Relaxed structures from a DFT study of CH3NH2 adsorbed on Si-terminated CoSi2(111)

They can include metastable forms and reference structures, such as a clean host or a free molecule. Learned potentials proposed many of the starting structures, and made any amorphous part.

A slab (CCo36H5NSi72), relaxed in rev-vdW-DF2 with the first 54 atoms held:
115
Lattice="11.3475 0 0 -5.6737 9.8272 0 0 0 27.5" pbc="T T F"
Si 0 2.184 6
Si 3.783 2.184 6
Si 7.565 2.184 6
Si -1.891 5.46 6
Si 1.891 5.46 6
Si 5.674 5.46 6
Si -3.782 8.735 6
Si 0 8.735 6
Si 3.783 8.735 6
Co 1.891 1.092 6.772
Co 5.674 1.092 6.772
Co 9.456 1.092 6.772
Co 0 4.368 6.772
Co 3.783 4.368 6.772
Co 7.565 4.368 6.772
Co -1.891 7.643 6.772
Co 1.891 7.643 6.772
Co 5.674 7.643 6.772
Si 0 0 7.544
Si 3.783 0 7.544
Si 7.565 0 7.544
Si -1.891 3.276 7.544
Si 1.891 3.276 7.544
Si 5.674 3.276 7.544
Si -3.783 6.552 7.544
Si 0 6.552 7.544
Si 3.783 6.552 7.544
Si 1.891 1.092 9.088
Si 5.674 1.092 9.088
Si 9.456 1.092 9.088
Si 0 4.368 9.088
Si 3.783 4.368 9.088
Si 7.565 4.368 9.088
Si -1.891 7.643 9.088
Si 1.891 7.643 9.088
Si 5.674 7.643 9.088
Co 0 0 9.861
Co 3.783 0 9.861
Co 7.565 0 9.861
Co -1.891 3.276 9.861
Co 1.891 3.276 9.861
Co 5.674 3.276 9.861
Co -3.783 6.552 9.861
Co 0 6.552 9.861
Co 3.783 6.552 9.861
Si 0 2.184 10.633
Si 3.783 2.184 10.633
Si 7.565 2.184 10.633
Si -1.891 5.46 10.633
Si 1.891 5.46 10.633
Si 5.674 5.46 10.633
Si -3.782 8.735 10.633
Si 0 8.735 10.633
Si 3.783 8.735 10.633
Si -1.857 3.256 12.192
Si 1.923 3.256 12.192
Si 5.707 3.257 12.196
Si -3.751 6.532 12.193
Si 0.032 6.535 12.184
Si 3.816 6.533 12.193
Si -5.64 9.804 12.189
Si -1.859 9.809 12.192
Si 1.926 9.809 12.193
Co 0.03 2.158 12.931
Co 3.811 2.168 12.944
Co 7.596 2.168 12.945
Co -1.863 5.442 12.941
Co 1.923 5.443 12.941
Co 5.703 5.442 12.945
Co -3.756 8.718 12.933
Co 0.031 8.722 12.94
Co 3.816 8.719 12.934
Si 1.915 1.075 13.713
Si 5.698 1.08 13.712
Si 9.482 1.075 13.715
Si 0.025 4.352 13.686
Si 3.807 4.354 13.716
Si 7.589 4.354 13.716
Si -1.865 7.629 13.698
Si 1.914 7.629 13.699
Si 5.699 7.63 13.717
Si 0.025 2.153 15.243
Si -3.762 8.721 15.248
Si 3.811 8.721 15.248
Si 3.805 2.171 15.263
Si 7.593 2.17 15.265
Si -1.869 5.444 15.264
Si 1.918 5.443 15.263
Si 5.699 5.447 15.265
Si 0.024 8.735 15.26
Co 1.913 1.074 16.018
Co 5.697 1.087 16.018
Co 9.481 1.073 16.021
Co 0.022 4.341 15.969
Co 3.805 4.356 16.024
Co 7.587 4.356 16.024
Co -1.866 7.633 15.991
Co 1.91 7.633 15.993
Co 5.696 7.63 16.022
Si -1.863 3.263 16.678
Si 1.897 3.262 16.677
Si 5.691 3.268 16.697
Si 0.018 6.536 16.673
Si -3.757 6.551 16.689
Si 3.792 6.552 16.687
Si -5.655 9.815 16.699
Si -1.876 9.811 16.681
Si 1.91 9.81 16.681
N 0.013 6.305 18.641
H -0.807 5.713 18.838
H 0.842 5.727 18.844
H -0.9 8.114 19.212
H 0.886 8.135 19.212
C 0 7.541 19.469
H 0.003 7.293 20.538

A slab (CCo36H5NSi72), relaxed in rev-vdW-DF2 with the first 54 atoms held:
115
Lattice="11.3475 0 0 -5.6737 9.8272 0 0 0 27.5" pbc="T T F"
Si 0 2.184 6
Si 3.783 2.184 6
Si 7.565 2.184 6
Si -1.891 5.46 6
Si 1.891 5.46 6
Si 5.674 5.46 6
Si -3.782 8.735 6
Si 0 8.735 6
Si 3.783 8.735 6
Co 1.891 1.092 6.772
Co 5.674 1.092 6.772
Co 9.456 1.092 6.772
Co 0 4.368 6.772
Co 3.783 4.368 6.772
Co 7.565 4.368 6.772
Co -1.891 7.643 6.772
Co 1.891 7.643 6.772
Co 5.674 7.643 6.772
Si 0 0 7.544
Si 3.783 0 7.544
Si 7.565 0 7.544
Si -1.891 3.276 7.544
Si 1.891 3.276 7.544
Si 5.674 3.276 7.544
Si -3.783 6.552 7.544
Si 0 6.552 7.544
Si 3.783 6.552 7.544
Si 1.891 1.092 9.088
Si 5.674 1.092 9.088
Si 9.456 1.092 9.088
Si 0 4.368 9.088
Si 3.783 4.368 9.088
Si 7.565 4.368 9.088
Si -1.891 7.643 9.088
Si 1.891 7.643 9.088
Si 5.674 7.643 9.088
Co 0 0 9.861
Co 3.783 0 9.861
Co 7.565 0 9.861
Co -1.891 3.276 9.861
Co 1.891 3.276 9.861
Co 5.674 3.276 9.861
Co -3.783 6.552 9.861
Co 0 6.552 9.861
Co 3.783 6.552 9.861
Si 0 2.184 10.633
Si 3.783 2.184 10.633
Si 7.565 2.184 10.633
Si -1.891 5.46 10.633
Si 1.891 5.46 10.633
Si 5.674 5.46 10.633
Si -3.782 8.735 10.633
Si 0 8.735 10.633
Si 3.783 8.735 10.633
Si -1.856 3.257 12.193
Si 1.925 3.253 12.189
Si 5.706 3.257 12.192
Si -3.749 6.532 12.196
Si 0.034 6.532 12.192
Si 3.814 6.532 12.193
Si -5.639 9.808 12.193
Si -1.859 9.807 12.193
Si 1.924 9.81 12.184
Co 0.034 2.167 12.934
Co 3.81 2.166 12.934
Co 7.596 2.17 12.94
Co -1.859 5.443 12.945
Co 1.921 5.433 12.931
Co 5.703 5.444 12.944
Co -3.753 8.717 12.945
Co 0.029 8.718 12.941
Co 3.815 8.718 12.941
Si 1.917 1.078 13.717
Si 5.701 1.077 13.699
Si 9.48 1.077 13.699
Si 0.026 4.351 13.715
Si 3.807 4.35 13.713
Si 7.59 4.356 13.713
Si -1.867 7.629 13.716
Si 1.917 7.628 13.686
Si 5.699 7.629 13.716
Si 0.03 2.169 15.248
Si 3.804 2.169 15.249
Si 1.917 5.428 15.243
Si 7.59 2.182 15.26
Si -1.862 5.446 15.265
Si 5.697 5.446 15.263
Si -3.757 8.722 15.265
Si 0.023 8.719 15.264
Si 3.81 8.719 15.263
Co 1.915 1.079 16.023
Co 5.701 1.08 15.993
Co 9.477 1.081 15.992
Co 0.025 4.349 16.021
Co 3.805 4.349 16.018
Co 7.589 4.362 16.019
Co -1.868 7.631 16.024
Co 1.914 7.616 15.968
Co 5.697 7.632 16.024
Si 0.011 0 16.687
Si -1.872 3.258 16.68
Si 1.911 3.263 16.699
Si 5.691 3.259 16.682
Si -3.764 6.543 16.697
Si 0.029 6.538 16.678
Si 3.789 6.537 16.677
Si -1.865 9.826 16.69
Si 1.911 9.811 16.674
N 1.926 9.577 18.641
H 1.115 8.976 18.847
H 2.764 9.008 18.834
H 6.671 1.547 19.229
H 8.456 1.59 19.202
C 7.582 0.985 19.471
H 7.605 0.736 20.54
